Relaxed crystal structures

Er2FeOs3 (P63/mmc), relaxed in r2SCAN:
{"group": "P6_3/mmc", "cell": {"a": 5.298, "c": 8.511}, "sites": [["Er", "4f", "1/3", "2/3", 0.068], ["Fe", "2a", 0, 0, 0], ["Os", "6h", 0.8295, 0.659, 0.25]]}
